Relaxed structures from a DFT study of the reaction SiH2Cl2(g) + H* → SiH2Cl* + HCl(g) (exchange with a surface group; the two bonds swap partners) at a surface Si atom on H-covered 4H-SiC(0001)

They can include metastable forms and reference structures, such as a clean host or a free molecule. Learned potentials proposed many of the starting structures, and made any amorphous part.

A slab (C48Cl2H26Si49), relaxed in r2SCAN+rVV10 with the first 36 atoms held:
125
Lattice="10.6518 0 0 -5.3259 9.2247 0 0 0 27.5" pbc="T T F"
H 1.775 0 6
H 7.101 0 6
H -0.888 1.538 6
H 4.438 1.538 6
H 1.775 3.075 6
H 7.101 3.075 6
H -0.888 4.612 6
H 4.438 4.612 6
H -3.551 6.15 6
H 1.775 6.15 6
H -0.888 7.687 6
H 4.438 7.687 6
C 1.775 0 7.08
C 7.101 0 7.08
C -0.888 1.538 7.08
C 4.438 1.538 7.08
C 1.775 3.075 7.08
C 7.101 3.075 7.08
C -0.888 4.612 7.08
C 4.438 4.612 7.08
C -3.551 6.15 7.08
C 1.775 6.15 7.08
C -0.888 7.687 7.08
C 4.438 7.687 7.08
Si 3.551 0 7.707
Si 8.877 0 7.707
Si 0.888 1.538 7.707
Si 6.213 1.538 7.707
Si -1.775 3.075 7.707
Si 3.551 3.075 7.707
Si 0.888 4.612 7.707
Si 6.213 4.612 7.707
Si -1.775 6.15 7.707
Si 3.551 6.15 7.707
Si -4.438 7.687 7.707
Si 0.888 7.687 7.707
C 3.551 0 9.589
C 8.876 0 9.589
C 0.887 1.538 9.589
C 6.213 1.537 9.589
C -1.776 3.075 9.589
C 3.551 3.075 9.589
C 0.887 4.613 9.589
C 6.213 4.612 9.589
C -1.775 6.15 9.589
C 3.551 6.15 9.589
C -4.438 7.687 9.589
C 0.888 7.687 9.589
Si 0 0 10.222
Si 5.326 0 10.223
Si 2.663 1.537 10.222
Si 7.989 1.538 10.223
Si 0 3.075 10.222
Si 5.326 3.075 10.222
Si -2.663 4.613 10.223
Si 2.663 4.613 10.222
Si 5.326 6.15 10.223
Si 0 6.15 10.223
Si -2.663 7.687 10.223
Si 2.663 7.687 10.223
C -0.001 0 12.112
C 5.326 0 12.113
C 2.663 1.537 12.112
C 7.989 1.538 12.113
C 0 3.075 12.112
C 5.326 3.075 12.112
C -2.663 4.613 12.113
C 2.663 4.613 12.112
C 5.326 6.15 12.113
C 0 6.151 12.112
C -2.663 7.688 12.112
C 2.663 7.688 12.113
Si 3.551 0 12.74
Si 8.876 0 12.741
Si 0.887 1.537 12.738
Si 6.213 1.538 12.741
Si -1.776 3.075 12.741
Si 3.551 3.075 12.738
Si 0.887 4.613 12.739
Si 6.214 4.613 12.741
Si -1.776 6.15 12.741
Si 3.55 6.15 12.74
Si -4.439 7.687 12.74
Si 0.888 7.687 12.741
C 3.55 0 14.625
C 8.877 0.001 14.627
C 0.887 1.537 14.622
C 6.213 1.538 14.627
C -1.775 3.075 14.626
C 3.551 3.075 14.623
C 0.887 4.613 14.624
C 6.214 4.612 14.626
C -1.776 6.15 14.625
C 3.551 6.15 14.625
C -4.438 7.688 14.625
C 0.887 7.687 14.626
Si 1.775 0 15.242
Si 7.101 0 15.245
Si -0.887 1.538 15.245
Si 4.437 1.538 15.242
Si 1.775 3.075 15.233
Si 7.101 3.075 15.245
Si -0.888 4.613 15.246
Si 4.438 4.613 15.243
Si 1.776 6.15 15.245
Si -3.55 6.15 15.244
Si -0.888 7.687 15.244
Si 4.438 7.687 15.245
H 1.776 0.003 16.733
H 7.101 0.001 16.736
H -0.879 1.541 16.737
H 4.432 1.54 16.735
H 1.775 3.072 16.723
H 7.1 3.076 16.736
H -0.89 4.613 16.735
H 4.434 4.61 16.734
H 1.777 6.145 16.736
H -3.551 6.15 16.735
H -0.89 7.69 16.735
H 4.439 7.685 16.736
H 3.387 3.339 18.844
H 1.7 1.56 18.957
Cl 0.713 4.216 19.436
Si 2.198 2.817 19.541
Cl 2.692 2.478 21.49

A slab (C48ClH25Si49), relaxed in r2SCAN+rVV10 with the first 36 atoms held:
123
Lattice="10.6518 0 0 -5.3259 9.2247 0 0 0 27.5" pbc="T T F"
H 1.775 0 6
H 7.101 0 6
H -0.888 1.538 6
H 4.438 1.538 6
H 1.775 3.075 6
H 7.101 3.075 6
H -0.888 4.612 6
H 4.438 4.612 6
H -3.551 6.15 6
H 1.775 6.15 6
H -0.888 7.687 6
H 4.438 7.687 6
C 1.775 0 7.08
C 7.101 0 7.08
C -0.888 1.538 7.08
C 4.438 1.538 7.08
C 1.775 3.075 7.08
C 7.101 3.075 7.08
C -0.888 4.612 7.08
C 4.438 4.612 7.08
C -3.551 6.15 7.08
C 1.775 6.15 7.08
C -0.888 7.687 7.08
C 4.438 7.687 7.08
Si 3.551 0 7.707
Si 8.877 0 7.707
Si 0.888 1.538 7.707
Si 6.213 1.538 7.707
Si -1.775 3.075 7.707
Si 3.551 3.075 7.707
Si 0.888 4.612 7.707
Si 6.213 4.612 7.707
Si -1.775 6.15 7.707
Si 3.551 6.15 7.707
Si -4.438 7.687 7.707
Si 0.888 7.687 7.707
C 3.55 0.001 9.589
C 8.877 0 9.588
C 0.888 1.538 9.59
C 6.213 1.538 9.588
C -1.774 3.075 9.588
C 3.55 3.075 9.59
C 0.888 4.612 9.59
C 6.213 4.612 9.589
C -1.775 6.15 9.588
C 3.55 6.148 9.589
C -4.439 7.688 9.588
C 0.887 7.687 9.588
Si 0.001 0.002 10.224
Si 5.325 0 10.221
Si 2.662 1.538 10.226
Si 7.989 1.538 10.22
Si 0.001 3.075 10.225
Si 5.324 3.075 10.223
Si -2.663 4.612 10.221
Si 2.662 4.611 10.226
Si 0.001 6.148 10.223
Si 5.326 6.15 10.221
Si -2.663 7.688 10.221
Si 2.663 7.686 10.22
C 0.002 0.003 12.114
C 5.325 0 12.109
C 2.662 1.539 12.118
C 7.99 1.538 12.107
C 0.001 3.075 12.118
C 5.323 3.075 12.114
C -2.662 4.612 12.109
C 2.662 4.611 12.118
C 0.001 6.147 12.114
C 5.325 6.15 12.111
C -2.663 7.688 12.109
C 2.662 7.685 12.108
Si 3.55 0 12.74
Si 6.216 1.538 12.733
Si -1.775 3.075 12.739
Si 6.215 4.613 12.735
Si 3.55 6.15 12.74
Si -1.776 6.151 12.735
Si -4.438 7.688 12.737
Si 0.887 7.688 12.735
Si 3.549 9.223 12.733
Si 0.889 1.541 12.751
Si 3.547 3.075 12.752
Si 0.889 4.61 12.751
C 3.55 0 14.625
C 0.886 1.538 14.644
C 6.22 1.537 14.612
C -1.775 3.075 14.624
C 3.55 3.074 14.647
C 0.887 4.613 14.643
C 6.218 4.613 14.616
C 3.55 6.149 14.626
C -1.778 6.154 14.614
C 0.885 7.69 14.616
C 6.212 7.686 14.62
C 3.547 9.219 14.61
Si 7.102 0 15.234
Si 4.453 1.531 15.238
Si 9.752 1.528 15.24
Si 7.102 3.074 15.238
Si -0.897 4.62 15.242
Si 4.45 4.617 15.24
Si -3.55 6.15 15.237
Si 1.773 6.16 15.242
Si -0.888 7.686 15.239
Si 4.437 7.689 15.239
Si -3.552 9.218 15.245
Si 1.769 3.076 15.303
H 7.104 0.002 16.725
H 4.501 1.51 16.724
H 9.718 1.491 16.723
H 7.093 3.073 16.729
H -0.921 4.648 16.727
H 4.488 4.629 16.728
H -3.549 6.148 16.728
H 1.765 6.195 16.731
H -0.885 7.681 16.73
H 4.437 7.697 16.73
H -3.555 9.197 16.735
Si 1.932 3.097 17.714
H 2.756 1.957 18.171
H 2.586 4.347 18.156
Cl 0.17 2.981 18.786
